Relaxed structures from a DFT study of gaseous B(SH)2; name: bis(sulfanyl)boron

They can include metastable forms and fragments. An ion may have rearranged or come apart. Learned potentials proposed many of the starting structures.

The neutral form of B(SH)2 (1 B, 2 H and 2 S atoms, doublet), relaxed in ωB97X-D3(BJ):
5
pbc="F F F"
B -0.092 -0.107 -0.131
S 1.582 -0.55 0.22
H 1.666 -1.593 -0.617
S -1.002 1.223 0.593
H -2.153 1.026 -0.065

The cation of B(SH)2 (1 B, 2 H and 2 S atoms, charge +1, singlet), relaxed in ωB97X-D3(BJ):
5
pbc="F F F"
B 0.222 0.2 0.165
S 1.392 -1.029 0.182
H 0.477 -1.953 0.557
S -0.881 1.488 0.197
H -1.21 1.293 -1.101

The anion of B(SH)2 (1 B, 2 H and 2 S atoms, charge -1, singlet), relaxed in ωB97X-D3(BJ):
5
pbc="F F F"
B 0.891 0.805 0.517
S 1.291 -0.86 -0.056
H 0.101 -1.371 -0.524
S -0.843 1.264 0.316
H -1.44 0.162 -0.253
